Relaxed structures from a DFT study of F on O's site next to interstitial H in BeO (P63mc)

They can include metastable forms and reference structures, such as a clean host or a free molecule. Learned potentials proposed many of the starting structures, and made any amorphous part.

A periodic cell (Be112FHO111, charge +2), relaxed in HSE06:
225
Lattice="-1.3421 -11.6232 4.3575 -9.3949 -6.9739 -4.3575 9.3949 2.3246 -8.7149" pbc="T T T"
O 2.657 -3.095 -11.451
O -0.008 -7.753 -11.429
O -1.347 -5.426 -11.426
O 1.337 -5.426 -11.428
Be -0.005 -6.201 -10.892
Be 1.31 -3.88 -10.898
O 2.69 -6.191 -9.252
O 1.35 -3.87 -9.252
O 4.031 -3.856 -9.308
O -1.351 -13.174 -9.25
O -0.002 -10.846 -9.248
O -1.344 -8.525 -9.242
O 1.341 -8.518 -9.25
O -2.686 -6.199 -9.238
O 0.001 -6.197 -9.249
F 5.368 -1.568 -9.174
Be -1.352 -14.723 -8.718
Be -0.023 -12.393 -8.718
Be -1.334 -10.071 -8.692
Be 1.333 -10.058 -8.717
Be -2.677 -7.746 -8.699
Be 0.002 -7.745 -8.713
Be 2.684 -7.747 -8.716
Be -4.027 -5.422 -8.709
Be -1.338 -5.423 -8.715
Be 1.341 -5.424 -8.716
Be 4.029 -5.434 -8.718
Be 2.675 -3.094 -8.712
Be 6.834 -0.704 -8.659
H 5.365 -3.277 -7.831
O -1.352 -14.724 -7.07
O -2.687 -12.403 -7.058
O -0.005 -12.398 -7.071
O 2.658 -12.384 -7.108
O -4.026 -10.075 -7.058
O -1.338 -10.074 -7.059
O 1.344 -10.073 -7.069
O 4.026 -10.077 -7.072
O -5.371 -7.749 -7.061
O -2.682 -7.749 -7.061
O 0.003 -7.75 -7.07
O 2.686 -7.748 -7.071
O 5.366 -7.741 -7.071
O -1.34 -5.427 -7.068
O 1.345 -5.424 -7.072
O 4.026 -5.411 -7.073
O 6.708 -5.41 -7.074
O 0.004 -3.099 -7.074
O 2.695 -3.104 -7.069
O 8.041 -3.104 -7.069
O 4.028 -0.777 -7.066
O 6.707 -0.776 -7.066
O -4.027 -5.419 -7.04
O 5.368 -3.116 -6.889
Be 1.321 -13.169 -6.551
Be -5.383 -6.207 -6.55
Be -2.671 -6.207 -6.55
Be -1.33 -3.877 -6.553
Be -2.692 -15.495 -6.533
Be -4.028 -13.177 -6.526
Be -1.35 -13.175 -6.534
Be -5.37 -10.853 -6.528
Be -2.683 -10.852 -6.528
Be -0.001 -10.846 -6.534
Be 2.682 -10.832 -6.543
Be -4.027 -8.529 -6.535
Be -1.334 -8.527 -6.535
Be 1.343 -8.521 -6.538
Be 4.026 -8.518 -6.537
Be 0.008 -6.204 -6.542
Be 2.679 -6.207 -6.536
Be 5.366 -6.2 -6.529
Be 1.334 -3.879 -6.537
Be 3.954 -3.918 -6.454
Be 6.781 -3.917 -6.455
Be 2.672 -1.557 -6.516
Be 8.064 -1.556 -6.516
Be 5.368 -1.488 -6.479
Be 6.712 0.795 -6.518
O -5.37 -15.5 -4.879
O -2.685 -15.498 -4.885
O -6.715 -13.177 -4.883
O -4.027 -13.178 -4.881
O -1.34 -13.175 -4.89
O 1.354 -13.171 -4.896
O -5.371 -10.851 -4.887
O -2.682 -10.851 -4.886
O 0.005 -10.853 -4.888
O 2.688 -10.863 -4.89
O 5.364 -10.862 -4.89
O -6.719 -8.529 -4.893
O -4.027 -8.529 -4.892
O -1.335 -8.529 -4.892
O 1.346 -8.526 -4.891
O 4.026 -8.532 -4.89
O 6.705 -8.525 -4.892
O -5.375 -6.206 -4.883
O -2.68 -6.206 -4.883
O 0.008 -6.203 -4.897
O 2.689 -6.203 -4.891
O 5.366 -6.199 -4.887
O -1.323 -3.875 -4.907
O 1.348 -3.875 -4.892
O 4.016 -3.882 -4.854
O 6.721 -3.881 -4.855
O 2.686 -1.552 -4.885
O 5.368 -1.545 -4.872
Be -4.027 -5.49 -4.469
Be -6.712 -14.723 -4.357
Be -4.027 -14.723 -4.356
Be -1.343 -14.722 -4.359
Be -5.37 -12.4 -4.359
Be -2.686 -12.4 -4.358
Be -0.022 -12.395 -4.355
Be -6.712 -10.081 -4.359
Be -4.027 -10.085 -4.359
Be -1.341 -10.08 -4.358
Be 1.331 -10.059 -4.354
Be 6.72 -10.058 -4.356
Be -8.058 -7.752 -4.361
Be -5.378 -7.78 -4.378
Be -2.676 -7.78 -4.378
Be 0.007 -7.752 -4.361
Be 2.686 -7.751 -4.355
Be 5.365 -7.75 -4.354
Be -1.313 -5.422 -4.384
Be 1.352 -5.427 -4.359
Be 0.02 -3.094 -4.362
Be 2.559 -12.328 -4.301
Be 4.026 -10.066 -4.348
Be 4.024 -5.439 -4.334
Be 6.706 -5.437 -4.336
Be 2.677 -3.099 -4.335
Be 5.368 -3.105 -4.326
Be 4.019 -0.772 -4.341
Be -4.027 -3.821 -2.858
O -2.659 -3.085 -2.751
O -8.057 -17.049 -2.711
O -6.706 -14.727 -2.692
O -4.033 -14.728 -2.691
O -8.058 -12.399 -2.715
O -5.37 -12.397 -2.713
O -2.681 -12.399 -2.713
O 0.007 -12.404 -2.713
O -6.717 -10.079 -2.713
O -4.026 -10.075 -2.712
O -1.337 -10.08 -2.712
O 1.345 -10.076 -2.71
O 4.026 -10.076 -2.706
O -5.379 -7.767 -2.732
O -2.675 -7.767 -2.732
O 0.003 -7.75 -2.712
O 2.685 -7.752 -2.708
O 5.364 -7.752 -2.707
O -1.317 -5.419 -2.737
O 1.351 -5.425 -2.712
O 4.027 -5.43 -2.699
O 0.002 -3.099 -2.714
O 2.682 -3.1 -2.702
O 1.339 -0.775 -2.713
O -4.027 -5.416 -2.603
Be -5.498 -6.268 -2.253
Be -2.556 -6.268 -2.253
Be -8.067 -15.501 -2.196
Be -5.369 -15.493 -2.207
Be -9.387 -13.175 -2.179
Be -6.712 -13.16 -2.192
Be -4.025 -13.16 -2.192
Be -1.343 -13.173 -2.18
Be -8.055 -10.851 -2.179
Be -2.682 -10.851 -2.181
Be 0.001 -10.852 -2.176
Be -5.37 -10.849 -2.182
Be 2.682 -10.828 -2.161
Be -6.729 -8.545 -2.182
Be -4.027 -8.541 -2.187
Be -1.324 -8.545 -2.183
Be 1.347 -8.523 -2.176
Be 4.025 -8.519 -2.173
Be 0.03 -6.204 -2.183
Be 2.689 -6.203 -2.173
Be -1.323 -3.87 -2.194
Be 1.347 -3.877 -2.177
Be 2.676 -1.554 -2.178
Be 0 -1.546 -2.182
Be -4.027 -5.433 -0.952
O -2.69 -6.18 -0.593
O -9.405 -17.826 -0.54
O -8.074 -15.498 -0.55
O -6.716 -13.159 -0.546
O -4.022 -13.159 -0.546
O -1.341 -13.171 -0.534
O -5.368 -10.843 -0.534
O -2.684 -10.841 -0.535
O -0.001 -10.847 -0.533
O 2.685 -10.848 -0.523
O -4.027 -8.511 -0.541
O -1.349 -8.515 -0.537
O 1.34 -8.522 -0.528
O -0.01 -6.194 -0.537
O -1.355 -3.872 -0.539
O 1.338 -3.878 -0.533
O -0.006 -1.553 -0.533
O -5.37 -15.51 -0.403
Be -6.796 -14.676 -0.053
Be -3.942 -14.675 -0.054
Be -8.084 -17.046 -0.027
Be -5.368 -12.385 -0.008
Be -2.675 -12.383 -0.004
Be -0.002 -12.394 0.001
Be -4.027 -10.073 -0.002
Be -1.343 -10.071 -0.003
Be 1.336 -10.072 0
Be -2.689 -7.758 -0.004
Be -0.002 -7.747 -0.004
Be -1.335 -5.419 0.002
Be 1.342 -5.425 -0.001
Be 0.02 -3.096 0.001
O -2.687 -12.395 1.645
O -1.346 -10.07 1.642
O -0.005 -7.746 1.641
Be -4.025 -13.156 2.171
Be -0.01 -10.852 2.171
Be -2.687 -10.843 2.176
Be -1.341 -8.531 2.176

A periodic cell (Be112FHO111), relaxed in HSE06:
225
Lattice="-1.3421 -11.6232 4.3575 -9.3949 -6.9739 -4.3575 9.3949 2.3246 -8.7149" pbc="T T T"
O 0.007 -7.747 -11.423
O -1.33 -5.416 -11.422
O 1.355 -5.425 -11.424
O 2.696 -3.105 -11.441
Be 0.009 -6.196 -10.891
Be 1.367 -3.871 -10.875
F 4.024 -4.339 -9.601
O 2.661 -6.278 -9.261
O 5.439 -1.45 -9.27
O -1.342 -13.177 -9.248
O 0 -10.854 -9.248
O -1.339 -8.52 -9.244
O 1.332 -8.549 -9.249
O -2.677 -6.19 -9.244
O 0.01 -6.191 -9.245
O 1.402 -3.85 -9.221
Be -1.335 -14.721 -8.71
Be -0.005 -12.399 -8.718
Be -1.336 -10.072 -8.707
Be 1.339 -10.088 -8.712
Be 2.669 -7.798 -8.716
Be -2.676 -7.74 -8.709
Be 0.004 -7.748 -8.715
Be 4.026 -5.622 -8.736
Be -1.333 -5.42 -8.713
Be 1.36 -5.42 -8.711
Be 0.014 -3.096 -8.709
Be 4.026 -0.791 -8.71
Be 6.748 -0.724 -8.713
Be 2.655 -2.919 -8.588
Be 5.398 -2.917 -8.587
H 4.027 -2.819 -8.498
O -1.326 -14.724 -7.059
O -2.685 -12.404 -7.067
O -0.008 -12.393 -7.079
O 2.683 -12.399 -7.069
O -4.027 -10.08 -7.076
O -1.342 -10.069 -7.066
O 1.343 -10.076 -7.065
O 4.027 -10.078 -7.067
O 2.686 -7.753 -7.069
O 5.368 -7.752 -7.069
O -5.369 -7.749 -7.064
O -2.678 -7.746 -7.07
O 0.003 -7.749 -7.068
O -4.026 -5.426 -7.07
O -1.34 -5.425 -7.068
O 1.342 -5.424 -7.065
O 4.026 -5.405 -7.118
O 6.71 -5.423 -7.066
O -0.013 -3.101 -7.063
O 8.066 -3.097 -7.063
O 4.027 -0.771 -7.053
O 6.725 -0.755 -7.06
O 2.613 -3.073 -6.97
O 5.44 -3.072 -6.97
Be -4.018 -8.531 -6.554
Be 4.026 -3.836 -6.554
Be -2.673 -15.493 -6.533
Be -4.027 -13.175 -6.538
Be -1.341 -13.172 -6.533
Be 1.333 -13.161 -6.541
Be -5.37 -10.853 -6.545
Be -2.683 -10.851 -6.541
Be -0.003 -10.843 -6.535
Be 2.684 -10.85 -6.526
Be -1.34 -8.521 -6.534
Be 1.343 -8.525 -6.532
Be 4.027 -8.527 -6.534
Be -5.369 -6.199 -6.543
Be -2.682 -6.199 -6.539
Be 0 -6.201 -6.534
Be 2.681 -6.194 -6.542
Be 5.371 -6.193 -6.542
Be -1.348 -3.877 -6.535
Be 1.312 -3.878 -6.502
Be 6.741 -3.876 -6.503
Be 2.671 -1.522 -6.496
Be 5.383 -1.521 -6.496
Be 8.059 -1.544 -6.532
Be 6.72 0.788 -6.532
O -5.366 -15.496 -4.892
O -2.67 -15.494 -4.888
O -6.716 -13.177 -4.893
O -4.03 -13.177 -4.892
O -1.352 -13.168 -4.887
O 1.272 -13.075 -4.913
O -5.37 -10.858 -4.9
O -2.684 -10.853 -4.895
O -0.018 -10.816 -4.889
O 2.685 -10.837 -4.883
O 5.388 -10.814 -4.89
O -6.726 -8.544 -4.92
O -4.012 -8.542 -4.92
O -1.347 -8.515 -4.888
O 1.342 -8.517 -4.888
O 4.028 -8.517 -4.89
O 6.718 -8.513 -4.888
O -5.37 -6.207 -4.897
O -2.686 -6.2 -4.894
O -0.004 -6.2 -4.886
O 2.686 -6.194 -4.898
O 5.366 -6.194 -4.898
O -1.346 -3.88 -4.888
O 1.326 -3.884 -4.866
O 4.026 -3.874 -4.896
O 6.727 -3.881 -4.867
O 2.682 -1.535 -4.865
O 5.372 -1.533 -4.865
Be -5.366 -17.044 -4.359
Be -6.712 -14.725 -4.361
Be -4.022 -14.724 -4.359
Be -5.373 -12.406 -4.362
Be -2.691 -12.402 -4.359
Be -0.037 -12.348 -4.357
Be -6.715 -10.09 -4.372
Be -4.026 -10.088 -4.372
Be -1.353 -10.059 -4.358
Be 1.342 -10.067 -4.356
Be 4.028 -10.067 -4.356
Be 6.722 -10.057 -4.354
Be -8.049 -7.751 -4.363
Be -5.369 -7.796 -4.43
Be -2.689 -7.748 -4.363
Be -0.003 -7.748 -4.355
Be 2.685 -7.745 -4.36
Be 5.37 -7.744 -4.359
Be -4.021 -5.422 -4.376
Be -1.347 -5.427 -4.352
Be 1.337 -5.429 -4.351
Be 4.026 -5.419 -4.362
Be 6.713 -5.428 -4.353
Be -2.683 -3.103 -4.36
Be 2.68 -3.102 -4.362
Be 5.372 -3.1 -4.363
Be -0.007 -3.104 -4.347
Be 4.027 -0.764 -4.346
O -5.369 -7.843 -2.832
O -8.055 -17.049 -2.713
O -6.713 -14.729 -2.715
O -4.029 -14.729 -2.713
O -8.053 -12.41 -2.715
O -5.37 -12.414 -2.716
O -2.687 -12.406 -2.713
O -0.013 -12.38 -2.703
O -6.716 -10.105 -2.725
O -4.023 -10.104 -2.726
O -1.351 -10.067 -2.709
O 1.34 -10.069 -2.709
O 4.03 -10.069 -2.709
O -2.697 -7.748 -2.709
O -0.007 -7.749 -2.709
O 2.684 -7.748 -2.713
O 5.374 -7.748 -2.712
O -4.039 -5.43 -2.726
O -1.357 -5.428 -2.7
O 1.335 -5.432 -2.708
O 4.024 -5.428 -2.716
O -2.678 -3.096 -2.721
O -0.004 -3.101 -2.705
O 2.681 -3.108 -2.718
O 1.334 -0.774 -2.713
Be -5.369 -6.287 -2.393
Be -8.055 -15.499 -2.183
Be -5.371 -15.5 -2.183
Be -9.391 -13.177 -2.179
Be -6.712 -13.182 -2.181
Be -4.027 -13.181 -2.181
Be -1.346 -13.174 -2.175
Be -8.056 -10.865 -2.182
Be -5.369 -10.871 -2.187
Be -2.682 -10.862 -2.183
Be -0.006 -10.837 -2.175
Be 2.685 -10.843 -2.179
Be -6.714 -8.565 -2.211
Be -4.024 -8.564 -2.211
Be -1.351 -8.52 -2.177
Be 1.339 -8.521 -2.179
Be 4.029 -8.521 -2.181
Be -2.71 -6.195 -2.16
Be -0.011 -6.202 -2.175
Be 2.681 -6.202 -2.18
Be -4.019 -3.862 -2.183
Be -1.345 -3.874 -2.174
Be 1.338 -3.88 -2.182
Be -0.002 -1.55 -2.175
Be 2.675 -1.559 -2.196
O -9.395 -17.825 -0.537
O -8.055 -15.5 -0.537
O -5.37 -15.5 -0.537
O -6.712 -13.183 -0.534
O -4.025 -13.182 -0.535
O -1.341 -13.181 -0.529
O -5.369 -10.876 -0.536
O -2.674 -10.872 -0.535
O -0.003 -10.841 -0.53
O 2.685 -10.841 -0.529
O -4.004 -8.601 -0.546
O -1.353 -8.515 -0.531
O 1.338 -8.521 -0.533
O -2.745 -6.173 -0.506
O -0.017 -6.201 -0.531
O -1.332 -3.867 -0.527
O 1.339 -3.884 -0.537
O 0.003 -1.547 -0.529
Be -8.06 -17.046 -0.019
Be -6.713 -14.728 0
Be -5.369 -12.416 0.001
Be -2.68 -12.411 0.001
Be -0.007 -12.392 0.006
Be -4.011 -10.122 -0.002
Be -1.346 -10.071 -0.002
Be 1.34 -10.069 -0.001
Be -2.703 -7.743 0.004
Be -0.008 -7.748 0
Be -1.356 -5.42 0.007
Be 1.334 -5.431 -0.003
Be 0.007 -3.099 0.002
O -2.683 -12.397 1.646
O -1.345 -10.073 1.644
O -0.003 -7.752 1.646
Be -4.023 -13.169 2.179
Be -2.682 -10.848 2.181
Be -0.003 -10.849 2.175
Be -1.344 -8.527 2.178

A periodic cell (Be112FHO111, charge -2), relaxed in HSE06:
225
Lattice="-1.3421 -11.6232 4.3575 -9.3949 -6.9739 -4.3575 9.3949 2.3246 -8.7149" pbc="T T T"
O 2.599 -3.059 -11.609
O 0.005 -7.746 -11.422
O -1.332 -5.426 -11.421
O 1.352 -5.419 -11.434
Be 0.014 -6.194 -10.887
Be 1.36 -3.857 -10.899
F 4.021 -3.46 -9.917
O 5.454 -1.459 -9.354
O -1.336 -13.181 -9.253
O 0.004 -10.838 -9.256
O 1.38 -3.874 -9.262
O -1.337 -8.523 -9.246
O 1.346 -8.522 -9.246
O -2.675 -6.196 -9.248
O 0.019 -6.197 -9.244
O 2.708 -6.199 -9.23
Be -1.345 -14.725 -8.718
Be -0.007 -12.386 -8.733
Be -1.339 -10.073 -8.702
Be 1.344 -10.072 -8.712
Be -2.682 -7.753 -8.716
Be 0.007 -7.743 -8.714
Be 2.688 -7.739 -8.7
Be -4.022 -5.425 -8.726
Be -1.322 -5.423 -8.724
Be 1.395 -5.394 -8.702
Be 0.054 -3.104 -8.718
Be 4.032 -1.028 -8.679
Be 6.705 -0.771 -8.736
Be 8.057 1.55 -8.711
Be 2.918 -3.163 -8.594
Be 5.119 -3.212 -8.583
Be 4.034 -5.407 -8.506
H 4.035 -2.424 -8.175
O -1.35 -14.723 -7.073
O -0.029 -12.378 -7.106
O 2.681 -12.403 -7.119
O -1.342 -10.067 -7.058
O 1.336 -10.087 -7.071
O 4.028 -10.086 -7.07
O -0.002 -7.756 -7.065
O 2.665 -7.791 -7.052
O 5.383 -7.788 -7.054
O -5.369 -7.748 -7.064
O -2.677 -7.749 -7.074
O -4.021 -5.421 -7.083
O -1.333 -5.425 -7.081
O -0.012 -3.106 -7.066
O 8.065 -3.103 -7.065
O 6.716 -0.77 -7.067
O -2.686 -12.402 -7.045
O -4.016 -10.073 -7.041
O 1.343 -5.444 -7.043
O 6.707 -5.441 -7.045
Be 4.026 -3.966 -7.006
O 4.026 -0.755 -6.999
O 4.023 -5.621 -6.894
O 2.586 -3.103 -6.927
O 5.466 -3.105 -6.919
Be 1.319 -13.164 -6.57
Be -5.37 -10.853 -6.552
Be -5.369 -6.199 -6.565
Be -2.667 -6.204 -6.566
Be -2.675 -15.502 -6.529
Be -4.029 -13.18 -6.527
Be -1.341 -13.173 -6.533
Be -0.005 -10.852 -6.531
Be 2.683 -10.876 -6.508
Be -2.686 -10.847 -6.528
Be -4.02 -8.531 -6.549
Be -1.341 -8.525 -6.533
Be 1.336 -8.549 -6.525
Be 4.023 -8.54 -6.523
Be 2.661 -6.254 -6.461
Be 5.387 -6.25 -6.463
Be 0.006 -6.206 -6.534
Be -1.338 -3.874 -6.548
Be 1.324 -3.894 -6.487
Be 6.729 -3.891 -6.484
Be 2.684 -1.571 -6.499
Be 5.37 -1.572 -6.501
Be 8.045 -1.553 -6.541
Be 6.713 0.766 -6.542
O 1.255 -13.101 -4.986
O -5.365 -15.496 -4.889
O -2.669 -15.498 -4.89
O -6.719 -13.172 -4.883
O -4.029 -13.174 -4.881
O -1.356 -13.173 -4.889
O -5.37 -10.846 -4.883
O -2.688 -10.847 -4.879
O -0.021 -10.83 -4.888
O 2.682 -10.836 -4.891
O 5.39 -10.824 -4.893
O -6.717 -8.525 -4.905
O -4.021 -8.523 -4.905
O -1.35 -8.521 -4.886
O 1.331 -8.532 -4.879
O 4.026 -8.526 -4.876
O 6.717 -8.528 -4.885
O -5.369 -6.191 -4.924
O -2.66 -6.206 -4.942
O -0.007 -6.209 -4.883
O -1.344 -3.877 -4.902
O 2.679 -1.542 -4.851
O 5.375 -1.54 -4.85
O 2.655 -6.227 -4.828
O 5.395 -6.225 -4.83
O 1.315 -3.897 -4.842
O 4.026 -3.895 -4.753
O 6.74 -3.895 -4.841
Be -3.977 -5.392 -4.466
Be -6.715 -14.72 -4.371
Be -4.011 -14.723 -4.366
Be -5.371 -12.394 -4.361
Be -2.681 -12.401 -4.356
Be 0.003 -12.397 -4.374
Be -6.711 -10.072 -4.355
Be -4.028 -10.071 -4.357
Be -1.345 -10.07 -4.353
Be 1.355 -10.102 -4.361
Be 4.01 -10.1 -4.363
Be -5.369 -7.77 -4.41
Be -0.003 -7.756 -4.352
Be -8.053 -7.747 -4.364
Be -2.687 -7.743 -4.364
Be -1.339 -5.426 -4.363
Be 2.708 -3.128 -4.365
Be 5.345 -3.127 -4.366
Be 1.342 -0.781 -4.36
Be 4.027 -0.778 -4.358
Be 2.677 -7.767 -4.336
Be 5.37 -7.763 -4.335
Be 1.333 -5.435 -4.327
Be 4.025 -5.412 -4.35
Be 6.719 -5.432 -4.329
Be -0.001 -3.106 -4.348
O -3.945 -5.383 -2.893
O -5.369 -7.74 -2.781
O -2.656 -3.078 -2.755
O -8.058 -17.044 -2.725
O -6.712 -14.713 -2.736
O -4.022 -14.716 -2.726
O -8.05 -12.392 -2.713
O -5.368 -12.39 -2.714
O -2.685 -12.393 -2.711
O -0.006 -12.392 -2.707
O -6.707 -10.061 -2.706
O -4.032 -10.061 -2.707
O -1.35 -10.066 -2.706
O 1.335 -10.073 -2.704
O 4.03 -10.076 -2.705
O 2.679 -7.764 -2.691
O 5.37 -7.763 -2.692
O -2.696 -7.74 -2.72
O -0.01 -7.749 -2.705
O -1.337 -5.422 -2.717
O 1.334 -5.432 -2.684
O 4.023 -5.448 -2.673
O -0.001 -3.099 -2.703
O 2.671 -3.101 -2.683
O 1.335 -0.778 -2.718
Be -5.37 -6.124 -2.618
Be -8.059 -15.481 -2.215
Be -5.366 -15.482 -2.215
Be -9.397 -13.164 -2.186
Be -6.71 -13.163 -2.187
Be -4.023 -13.165 -2.187
Be -1.333 -13.179 -2.186
Be -0.003 -10.854 -2.184
Be 2.683 -10.855 -2.179
Be -8.05 -10.839 -2.175
Be -5.369 -10.838 -2.172
Be -2.689 -10.841 -2.178
Be -6.693 -8.496 -2.16
Be -4.045 -8.497 -2.162
Be -1.36 -8.514 -2.172
Be 1.331 -8.532 -2.178
Be 4.028 -8.536 -2.176
Be -2.706 -6.178 -2.184
Be -0.012 -6.198 -2.168
Be 2.682 -6.207 -2.17
Be -4.006 -3.86 -2.213
Be -1.346 -3.871 -2.18
Be 1.341 -3.875 -2.17
Be -0.001 -1.555 -2.177
Be 2.677 -1.558 -2.192
O -9.42 -17.834 -0.584
O -8.059 -15.469 -0.593
O -5.363 -15.467 -0.594
O -6.709 -13.163 -0.548
O -4.023 -13.162 -0.546
O -1.345 -13.178 -0.534
O -5.369 -10.851 -0.526
O -2.688 -10.848 -0.535
O -0.008 -10.846 -0.533
O 2.684 -10.836 -0.52
O -4.047 -8.529 -0.518
O -1.362 -8.516 -0.532
O 1.33 -8.52 -0.533
O -2.725 -6.197 -0.547
O -0.018 -6.196 -0.529
O -1.328 -3.872 -0.536
O 1.342 -3.875 -0.521
O 0.005 -1.553 -0.531
Be -8.105 -17.017 -0.109
Be -6.712 -14.715 -0.027
Be -4.018 -14.711 -0.022
Be -5.369 -12.397 0.004
Be -2.681 -12.396 -0.005
Be -4.032 -10.066 0.012
Be -1.354 -10.063 -0.009
Be 1.337 -10.073 -0.011
Be -2.74 -7.716 0.013
Be -0.024 -7.742 -0.008
Be -1.4 -5.424 -0.002
Be 1.327 -5.424 0
Be -0.003 -3.104 0.004
O -2.674 -12.402 1.641
O -1.347 -10.074 1.633
O -0.008 -7.743 1.633
Be -0.015 -10.855 2.149
Be -4.022 -13.175 2.179
Be -2.68 -10.863 2.181
Be -1.35 -8.526 2.173
